Relaxed structures from a DFT study of SiH3(NiPr2) adsorbed on hydroxylated α-Al2O3(0001), with 15.3 bridging OH per nm²

They can include metastable forms and reference structures, such as a clean host or a free molecule. Learned potentials proposed many of the starting structures, and made any amorphous part.

A slab (Al49C6H38NO84Si), relaxed in r2SCAN+rVV10 with the first 35 atoms held:
179
Lattice="12.5758 0 0 -6.2879 10.891 0 0 0 28" pbc="T T F"
Al 0.001 0 5
Al 8.085 1.556 5
Al 3.594 3.112 5
Al -0.897 4.668 5
Al 7.187 6.224 5
Al 2.696 7.78 5
Al -1.796 9.335 5
O 11.002 0.59 5.137
O 1.299 1.069 5.137
O 3.871 1.453 5.137
O 6.511 2.146 5.137
O 9.383 2.625 5.137
O -0.621 3.009 5.137
O 2.019 3.702 5.137
O 4.892 4.181 5.137
O 7.464 4.565 5.137
O -2.472 5.258 5.137
O 0.401 5.737 5.137
O 2.972 6.121 5.137
O 5.612 6.814 5.137
O -4.091 7.293 5.137
O -1.519 7.677 5.137
O 1.121 8.369 5.137
O 3.994 8.848 5.137
O 6.565 9.233 5.137
O -3.37 9.925 5.137
O -0.498 10.404 5.137
O 2.074 10.789 5.137
Al 5.391 1.038 6.002
Al 0.899 2.594 6.002
Al 8.984 4.149 6.002
Al 4.492 5.705 6.002
Al 0.001 7.261 6.002
Al -4.49 8.817 6.002
Al 3.594 10.373 6.002
Al 2.696 0.519 6.281
Al 10.78 2.075 6.281
Al 6.289 3.631 6.281
Al 1.797 5.187 6.281
Al -2.694 6.742 6.281
Al 5.39 8.298 6.281
Al 0.899 9.854 6.281
O 4.275 0.066 7.281
O 6.789 0.559 7.278
O 9.598 0.933 7.279
O -0.217 1.621 7.28
O 2.298 2.116 7.278
O 5.106 2.489 7.279
O 7.868 3.177 7.28
O 10.382 3.671 7.278
O 0.615 4.045 7.279
O 3.377 4.733 7.281
O 5.89 5.227 7.278
O 8.699 5.601 7.279
O -1.115 6.289 7.281
O 1.399 6.783 7.279
O 4.208 7.156 7.28
O 6.97 7.844 7.281
O -3.092 8.338 7.278
O -0.283 8.712 7.279
O 2.479 9.4 7.281
O 4.992 9.894 7.278
O -4.774 10.268 7.278
Al 8.086 1.555 8.15
Al -6.287 10.89 8.148
Al 3.595 3.111 8.152
Al -0.897 4.667 8.152
Al 7.187 6.222 8.151
Al 2.696 7.778 8.152
Al -1.795 9.334 8.151
Al 5.387 1.038 8.611
Al 0.896 2.595 8.61
Al 8.98 4.15 8.611
Al 4.489 5.706 8.613
Al -0.002 7.262 8.612
Al -4.493 8.816 8.611
Al 3.59 10.373 8.612
O 8.359 0.121 9.462
O 11.185 0.477 9.469
O 1.113 0.964 9.461
O 3.868 1.677 9.463
O 6.693 2.034 9.467
O 9.196 2.521 9.464
O -0.623 3.232 9.464
O 2.202 3.589 9.469
O 4.705 4.076 9.467
O 7.461 4.788 9.464
O -2.289 5.145 9.47
O 0.213 5.632 9.466
O 2.971 6.345 9.465
O 5.796 6.701 9.469
O 8.299 7.188 9.467
O -1.521 7.899 9.465
O 1.305 8.257 9.469
O 3.808 8.745 9.468
O 6.562 9.455 9.462
O -3.185 9.811 9.466
O -0.684 10.299 9.466
Al 2.698 0.517 10.381
Al 10.778 2.072 10.387
Al 6.288 3.629 10.388
Al 1.798 5.187 10.388
Al -2.693 6.74 10.388
Al 5.391 8.297 10.389
Al 0.9 9.853 10.388
Al 12.556 0.016 10.716
Al 8.061 1.576 10.719
Al 3.569 3.132 10.725
Al -0.921 4.686 10.723
Al 7.164 6.242 10.722
Al 2.674 7.801 10.725
Al -1.817 9.354 10.722
O 6.937 0.444 11.609
H 4.822 0.601 11.65
O 9.601 1.103 11.567
O -0.411 1.542 11.62
O 2.443 1.997 11.611
H 0.341 2.159 11.619
O 5.111 2.654 11.569
O 7.662 3.096 11.629
O -2.041 3.551 11.614
O 0.623 4.215 11.567
O 3.17 4.653 11.63
O 6.038 5.111 11.61
O 8.706 5.766 11.569
O -1.321 6.208 11.63
O 1.549 6.668 11.611
O 4.216 7.327 11.571
O 6.767 7.765 11.626
O -2.941 8.223 11.616
H 7.522 8.378 11.639
O -0.277 8.878 11.568
O 2.272 9.322 11.63
O 5.151 9.781 11.62
O -4.762 10.43 11.553
O -2.219 10.877 11.626
H 8.414 3.712 11.65
H 3.925 5.266 11.653
H -0.566 6.821 11.651
H 3.023 9.94 11.657
H 7.333 0.162 12.438
H 2.83 1.714 12.443
H -1.644 3.268 12.442
H 6.428 4.828 12.44
H 1.942 6.383 12.439
H -2.535 7.93 12.436
H 5.556 9.489 12.441
H 9.734 1.391 12.47
H 5.279 2.905 12.476
H 0.777 4.484 12.472
H 8.87 6.028 12.475
H 4.382 7.588 12.477
H -0.106 9.134 12.474
H -4.59 10.691 12.456
H 0.551 0.713 13.933
H 11.039 0.948 13.883
H 0.325 2.824 13.864
H -5.225 9.164 14.025
H 2.958 0.013 14.051
H 9.942 2.165 14.571
H -0.841 3.943 14.585
C 10.685 1.398 14.815
H 2.682 1.582 14.841
C -0.094 3.175 14.81
H 5.811 9.54 14.829
C 0.94 0.286 14.865
C 2.453 0.514 14.884
C 6.893 9.685 14.871
H 10.196 0.625 15.41
H 0.705 3.639 15.392
C -0.722 2.013 15.584
H 2.894 0.115 15.803
H 7.253 9.215 15.789
N 0.264 0.994 15.963
H -1.121 2.415 16.523
Si 0.825 0.946 17.583
H 1.867 1.961 17.929
H -4.873 10.505 17.87
H -0.334 1.193 18.477

A slab (Al49C6H38NO84Si), relaxed in r2SCAN+rVV10 with the first 35 atoms held:
179
Lattice="12.5758 0 0 -6.2879 10.891 0 0 0 28" pbc="T T F"
Al 0.001 0 5
Al 8.085 1.556 5
Al 3.594 3.112 5
Al -0.897 4.668 5
Al 7.187 6.224 5
Al 2.696 7.78 5
Al -1.796 9.335 5
O 11.002 0.59 5.137
O 1.299 1.069 5.137
O 3.871 1.453 5.137
O 6.511 2.146 5.137
O 9.383 2.625 5.137
O -0.621 3.009 5.137
O 2.019 3.702 5.137
O 4.892 4.181 5.137
O 7.464 4.565 5.137
O -2.472 5.258 5.137
O 0.401 5.737 5.137
O 2.972 6.121 5.137
O 5.612 6.814 5.137
O -4.091 7.293 5.137
O -1.519 7.677 5.137
O 1.121 8.369 5.137
O 3.994 8.848 5.137
O 6.565 9.233 5.137
O -3.37 9.925 5.137
O -0.498 10.404 5.137
O 2.074 10.789 5.137
Al 5.391 1.038 6.002
Al 0.899 2.594 6.002
Al 8.984 4.149 6.002
Al 4.492 5.705 6.002
Al 0.001 7.261 6.002
Al -4.49 8.817 6.002
Al 3.594 10.373 6.002
Al 2.696 0.519 6.28
Al 10.78 2.075 6.281
Al 6.289 3.631 6.281
Al 1.797 5.187 6.281
Al -2.694 6.742 6.281
Al 5.39 8.299 6.281
Al 0.899 9.854 6.281
O 4.276 0.065 7.281
O 6.789 0.559 7.279
O 9.597 0.932 7.279
O -0.216 1.622 7.28
O 2.298 2.115 7.277
O 5.107 2.489 7.278
O 7.868 3.177 7.281
O 10.382 3.671 7.278
O 0.615 4.045 7.279
O 3.377 4.733 7.28
O 5.891 5.227 7.278
O 8.7 5.601 7.279
O -1.114 6.289 7.281
O 1.399 6.783 7.279
O 4.208 7.156 7.279
O 6.97 7.845 7.281
O -3.092 8.339 7.278
O -0.283 8.712 7.279
O 2.479 9.4 7.282
O 4.992 9.894 7.278
O -4.775 10.268 7.279
Al 3.595 3.11 8.148
Al 0.001 -0.001 8.15
Al 8.087 1.554 8.152
Al -0.897 4.666 8.153
Al 7.188 6.222 8.15
Al 2.697 7.777 8.152
Al -1.795 9.334 8.151
Al 5.388 1.038 8.611
Al 0.896 2.594 8.612
Al 8.981 4.149 8.612
Al 4.489 5.706 8.611
Al -0.002 7.261 8.612
Al -4.494 8.819 8.611
Al 3.591 10.373 8.612
O 8.361 0.12 9.465
O 11.185 0.478 9.467
O 1.113 0.964 9.464
O 3.87 1.676 9.462
O 6.695 2.033 9.469
O 9.196 2.519 9.466
O -0.622 3.233 9.464
O 2.202 3.589 9.468
O 4.708 4.074 9.463
O 7.463 4.789 9.464
O -2.289 5.145 9.467
O 0.214 5.632 9.467
O 2.971 6.344 9.463
O 5.796 6.701 9.469
O 8.298 7.189 9.465
O -1.521 7.901 9.463
O 1.304 8.255 9.473
O 3.808 8.744 9.467
O 6.564 9.456 9.464
O -3.187 9.813 9.469
O -0.684 10.3 9.467
Al 2.696 0.518 10.387
Al 10.78 2.075 10.387
Al 6.292 3.629 10.385
Al 1.794 5.182 10.39
Al -2.695 6.74 10.382
Al 5.393 8.299 10.387
Al 0.9 9.852 10.388
Al 12.554 0.022 10.72
Al 8.064 1.575 10.724
Al 3.575 3.131 10.716
Al -0.915 4.685 10.726
Al 7.163 6.244 10.722
Al 2.676 7.799 10.724
Al -1.819 9.356 10.721
O 6.94 0.442 11.613
H 4.821 0.603 11.65
O 9.605 1.101 11.571
O -0.424 1.544 11.62
O 2.45 2.003 11.605
H 0.325 2.164 11.649
O 5.114 2.655 11.567
O 7.662 3.098 11.629
O -2.05 3.559 11.606
O 0.62 4.228 11.587
O 3.183 4.659 11.612
O 6.04 5.11 11.611
H 3.94 5.271 11.629
O 8.704 5.769 11.571
O -1.325 6.213 11.622
O 1.563 6.662 11.617
H -0.575 6.832 11.637
O 4.218 7.323 11.57
O 6.765 7.766 11.629
O -2.943 8.223 11.611
O -0.279 8.879 11.572
O 2.273 9.319 11.631
O 5.143 9.78 11.611
O -4.77 10.44 11.572
O -2.219 10.877 11.629
H 8.418 3.71 11.651
H 7.519 8.38 11.651
H 3.025 9.935 11.652
H 7.342 0.156 12.437
H 2.832 1.718 12.439
H -1.679 3.28 12.447
H 6.441 4.82 12.433
H 1.984 6.327 12.413
H -2.536 7.934 12.431
H 5.544 9.495 12.435
H 9.778 1.363 12.475
H 5.285 2.906 12.474
H 0.751 4.485 12.51
H 8.86 6.05 12.472
H 4.383 7.59 12.474
H -0.125 9.162 12.473
H -4.611 10.714 12.475
H 0.424 7.164 13.652
H 3.006 3.865 13.791
H -1.179 5.33 14.032
H 1.1 2.112 14.065
H -1.181 2.888 14.335
C -0.102 7.051 14.6
H -1.01 7.657 14.551
H 2.199 6.031 14.705
N 0.638 4.653 14.752
Si 0.205 2.975 14.862
C 3.035 4.084 14.859
C -0.507 5.604 14.854
H 4.018 4.496 15.099
C 1.96 5.099 15.234
H 2.925 3.158 15.433
H 0.514 7.458 15.404
H -2.19 6.123 16.108
C -1.302 5.487 16.158
H 0.178 2.422 16.25
H -1.643 4.464 16.33
C 2.02 5.383 16.737
H 3.04 5.645 17.026
H -0.717 5.795 17.024
H 1.371 6.207 17.029
H 1.723 4.497 17.304

A slab (Al49C6H38NO84Si), relaxed in r2SCAN+rVV10 with the first 35 atoms held:
179
Lattice="12.5758 0 0 -6.2879 10.891 0 0 0 28" pbc="T T F"
Al 0.001 0 5
Al 8.085 1.556 5
Al 3.594 3.112 5
Al -0.897 4.668 5
Al 7.187 6.224 5
Al 2.696 7.78 5
Al -1.796 9.335 5
O 11.002 0.59 5.137
O 1.299 1.069 5.137
O 3.871 1.453 5.137
O 6.511 2.146 5.137
O 9.383 2.625 5.137
O -0.621 3.009 5.137
O 2.019 3.702 5.137
O 4.892 4.181 5.137
O 7.464 4.565 5.137
O -2.472 5.258 5.137
O 0.401 5.737 5.137
O 2.972 6.121 5.137
O 5.612 6.814 5.137
O -4.091 7.293 5.137
O -1.519 7.677 5.137
O 1.121 8.369 5.137
O 3.994 8.848 5.137
O 6.565 9.233 5.137
O -3.37 9.925 5.137
O -0.498 10.404 5.137
O 2.074 10.789 5.137
Al 5.391 1.038 6.002
Al 0.899 2.594 6.002
Al 8.984 4.149 6.002
Al 4.492 5.705 6.002
Al 0.001 7.261 6.002
Al -4.49 8.817 6.002
Al 3.594 10.373 6.002
Al 2.696 0.519 6.281
Al 10.78 2.075 6.28
Al 6.289 3.631 6.281
Al 1.797 5.187 6.281
Al -2.694 6.743 6.281
Al 5.39 8.299 6.281
Al 0.899 9.854 6.281
O 4.275 0.065 7.281
O 6.789 0.559 7.279
O 9.598 0.933 7.279
O -0.216 1.621 7.28
O 2.297 2.116 7.279
O 5.107 2.49 7.278
O 7.868 3.177 7.281
O 10.382 3.671 7.277
O 0.615 4.044 7.278
O 3.377 4.733 7.281
O 5.89 5.227 7.278
O 8.698 5.601 7.279
O -1.115 6.289 7.28
O 1.399 6.782 7.278
O 4.208 7.156 7.279
O 6.97 7.845 7.281
O -3.093 8.339 7.278
O -0.283 8.712 7.278
O 2.479 9.4 7.28
O 4.992 9.895 7.279
O -4.775 10.269 7.279
Al -0.897 4.667 8.149
Al 0.001 0 8.151
Al 8.086 1.554 8.151
Al 3.595 3.111 8.151
Al 7.186 6.223 8.15
Al 2.695 7.777 8.152
Al -1.795 9.333 8.151
Al 5.388 1.038 8.611
Al 0.897 2.596 8.611
Al 8.979 4.15 8.61
Al 4.487 5.707 8.613
Al -0.002 7.261 8.612
Al -4.494 8.819 8.611
Al 3.59 10.373 8.611
O 8.36 0.121 9.464
O 11.185 0.478 9.469
O 1.111 0.965 9.465
O 3.87 1.678 9.46
O 6.694 2.034 9.469
O 9.195 2.521 9.466
O -0.624 3.231 9.461
O 2.2 3.592 9.474
O 4.706 4.077 9.466
O 7.462 4.789 9.465
O -2.291 5.145 9.466
O 0.214 5.63 9.465
O 2.969 6.343 9.466
O 5.795 6.702 9.469
O 8.298 7.189 9.466
O -1.523 7.902 9.46
O 1.305 8.258 9.465
O 3.808 8.744 9.467
O 6.564 9.457 9.465
O -3.187 9.814 9.469
O -0.685 10.3 9.466
Al 2.698 0.52 10.383
Al 10.776 2.074 10.383
Al 6.29 3.63 10.387
Al 1.792 5.183 10.405
Al -2.695 6.742 10.383
Al 5.391 8.299 10.389
Al 0.9 9.852 10.386
Al 12.555 0.023 10.723
Al 8.061 1.575 10.723
Al 3.574 3.135 10.72
Al -0.918 4.684 10.715
Al 7.163 6.245 10.721
Al 2.674 7.798 10.721
Al -1.818 9.357 10.723
O 6.937 0.443 11.61
O 9.604 1.101 11.57
O -0.42 1.552 11.624
O 2.449 2 11.596
H 0.325 2.179 11.615
O 5.114 2.655 11.568
O 7.663 3.097 11.631
O -2.048 3.556 11.608
O 0.608 4.223 11.592
O 3.176 4.653 11.634
O 6.041 5.111 11.611
O 8.703 5.772 11.574
O -1.32 6.215 11.61
O 1.55 6.668 11.605
H -0.564 6.827 11.635
O 4.215 7.325 11.569
O 6.765 7.767 11.629
O -2.941 8.224 11.613
H 7.518 8.382 11.649
O -0.276 8.876 11.561
O 2.271 9.319 11.629
O 5.143 9.783 11.613
O -4.768 10.439 11.57
O -2.219 10.878 11.629
H 4.823 0.601 11.651
H 8.417 3.711 11.654
H 3.927 5.271 11.651
H 3.024 9.934 11.653
H 7.327 0.152 12.437
H 2.835 1.714 12.427
H -1.64 3.267 12.428
H 6.443 4.825 12.435
H 1.948 6.385 12.432
H -2.538 7.94 12.437
H 5.541 9.493 12.438
H 9.766 1.37 12.473
H 5.28 2.92 12.472
H 0.68 4.497 12.516
H 8.845 6.064 12.475
H 4.371 7.58 12.478
H -0.093 9.092 12.474
H -4.597 10.698 12.475
H 0.95 2.207 13.702
H -1.806 5.345 13.665
H 2.427 4.167 14.122
H -0.141 7.202 14.126
H 2.188 6.635 14.472
H 2.406 1.826 14.634
H -0.881 3.176 14.584
C 1.454 2.363 14.656
C -1.919 5.031 14.704
H 9.708 4.502 14.815
N 0.528 4.695 14.765
C 1.742 3.837 14.914
Si 0.796 6.399 14.942
C -0.778 4.116 15.14
H -1.97 5.924 15.338
H 0.855 1.913 15.45
H 3.389 3.43 16.255
C 2.466 4.015 16.252
H 0.713 6.912 16.343
H 2.74 5.058 16.425
C -0.918 3.8 16.631
H -1.921 3.421 16.84
H -0.203 3.051 16.968
H 1.854 3.685 17.093
H -0.767 4.705 17.226

A slab (Al49C6H38NO84Si), relaxed in r2SCAN+rVV10 with the first 35 atoms held:
179
Lattice="12.5758 0 0 -6.2879 10.891 0 0 0 28" pbc="T T F"
Al 0.001 0 5
Al 8.085 1.556 5
Al 3.594 3.112 5
Al -0.897 4.668 5
Al 7.187 6.224 5
Al 2.696 7.78 5
Al -1.796 9.335 5
O 11.002 0.59 5.137
O 1.299 1.069 5.137
O 3.871 1.453 5.137
O 6.511 2.146 5.137
O 9.383 2.625 5.137
O -0.621 3.009 5.137
O 2.019 3.702 5.137
O 4.892 4.181 5.137
O 7.464 4.565 5.137
O -2.472 5.258 5.137
O 0.401 5.737 5.137
O 2.972 6.121 5.137
O 5.612 6.814 5.137
O -4.091 7.293 5.137
O -1.519 7.677 5.137
O 1.121 8.369 5.137
O 3.994 8.848 5.137
O 6.565 9.233 5.137
O -3.37 9.925 5.137
O -0.498 10.404 5.137
O 2.074 10.789 5.137
Al 5.391 1.038 6.002
Al 0.899 2.594 6.002
Al 8.984 4.149 6.002
Al 4.492 5.705 6.002
Al 0.001 7.261 6.002
Al -4.49 8.817 6.002
Al 3.594 10.373 6.002
Al 2.696 0.519 6.28
Al 10.78 2.075 6.28
Al 6.289 3.631 6.281
Al 1.798 5.187 6.281
Al -2.694 6.742 6.28
Al 5.39 8.298 6.281
Al 0.899 9.854 6.28
O 4.276 0.065 7.28
O 6.789 0.559 7.277
O 9.598 0.933 7.279
O -0.217 1.622 7.279
O 2.297 2.116 7.277
O 5.107 2.489 7.278
O 7.869 3.178 7.281
O 10.382 3.671 7.279
O 0.615 4.045 7.28
O 3.377 4.733 7.281
O 5.891 5.227 7.279
O 8.7 5.601 7.28
O -1.114 6.289 7.281
O 1.399 6.783 7.279
O 4.208 7.156 7.279
O 6.971 7.844 7.281
O -3.092 8.337 7.277
O -0.283 8.711 7.279
O 2.479 9.401 7.281
O 4.992 9.895 7.278
O -4.774 10.268 7.277
Al 0.002 0 8.148
Al -1.795 9.334 8.15
Al 8.086 1.555 8.151
Al 3.595 3.111 8.152
Al -0.897 4.667 8.152
Al 7.188 6.221 8.153
Al 2.697 7.778 8.152
Al 5.388 1.038 8.611
Al 0.896 2.595 8.61
Al 8.981 4.15 8.612
Al 4.489 5.705 8.613
Al -0.001 7.262 8.612
Al -4.494 8.816 8.61
Al 3.591 10.374 8.612
O 8.361 0.121 9.465
O 11.186 0.479 9.468
O 1.11 0.964 9.457
O 3.866 1.676 9.458
O 6.697 2.034 9.465
O 9.198 2.521 9.467
O -0.621 3.232 9.466
O 2.202 3.589 9.471
O 4.704 4.075 9.466
O 7.462 4.789 9.465
O -2.288 5.145 9.47
O 0.215 5.632 9.468
O 2.971 6.344 9.465
O 5.797 6.702 9.47
O 8.299 7.189 9.469
O -1.52 7.899 9.465
O 1.304 8.257 9.47
O 3.807 8.743 9.465
O 6.565 9.455 9.462
O -3.186 9.81 9.464
O -0.683 10.299 9.465
Al 2.694 0.516 10.375
Al 10.781 2.073 10.387
Al 6.288 3.631 10.386
Al 1.8 5.184 10.388
Al -2.693 6.741 10.388
Al 5.391 8.298 10.386
Al 0.9 9.853 10.389
Al 12.559 0.019 10.716
Al 8.063 1.577 10.721
Al 3.569 3.123 10.727
Al -0.919 4.688 10.723
Al 7.164 6.245 10.726
Al 2.673 7.8 10.723
Al -1.818 9.355 10.72
O 6.938 0.445 11.61
H 4.819 0.609 11.63
O 9.604 1.101 11.571
O -0.416 1.54 11.631
O 2.439 1.991 11.601
H 0.34 2.153 11.645
O 5.118 2.654 11.55
O 7.661 3.098 11.629
O -2.041 3.553 11.614
O 0.621 4.213 11.577
O 3.172 4.648 11.632
O 6.037 5.113 11.609
O 8.707 5.768 11.571
O -1.319 6.209 11.631
O 1.552 6.665 11.614
O 4.215 7.325 11.57
O 6.764 7.768 11.634
O -2.938 8.224 11.619
O -0.278 8.881 11.571
O 2.273 9.322 11.629
O 5.141 9.78 11.601
H 3.026 9.937 11.65
O -4.762 10.442 11.563
O -2.218 10.88 11.615
H 8.413 3.714 11.652
H 3.931 5.256 11.653
H -0.567 6.824 11.652
H 7.515 8.385 11.656
H 7.33 0.162 12.44
H -1.637 3.268 12.436
H 6.418 4.817 12.438
H 1.957 6.38 12.436
H -2.522 7.933 12.435
H 5.535 9.499 12.43
H -4.575 10.762 12.447
H 9.761 1.373 12.475
H 2.755 1.673 12.454
H 5.299 2.833 12.472
H 0.776 4.5 12.476
H 8.874 6.03 12.475
H 4.381 7.592 12.473
H -0.125 9.149 12.477
H 0.085 0.142 13.792
H 2.927 3.191 13.842
H 5.028 1.43 13.968
H -4.099 9.613 14.014
H -1.651 9.952 14.33
H 6.161 9.435 14.539
N 2.593 0.617 14.74
C -5.958 10.421 14.663
Si 4.32 0.432 14.797
H 0.989 1.941 14.786
C -4.455 10.231 14.849
C 2.775 3.08 14.917
C 1.963 1.84 15.28
H 2.246 3.968 15.267
H 3.751 3.078 15.413
H 6.155 10.881 15.538
H -4.673 8.457 16.063
C -4.176 9.429 16.125
H 4.883 0.569 16.176
H -3.108 9.242 16.254
C 1.735 1.814 16.794
H -4.539 9.937 17.017
H 1.047 1.025 17.095
H 1.312 2.765 17.124
H 2.68 1.66 17.321
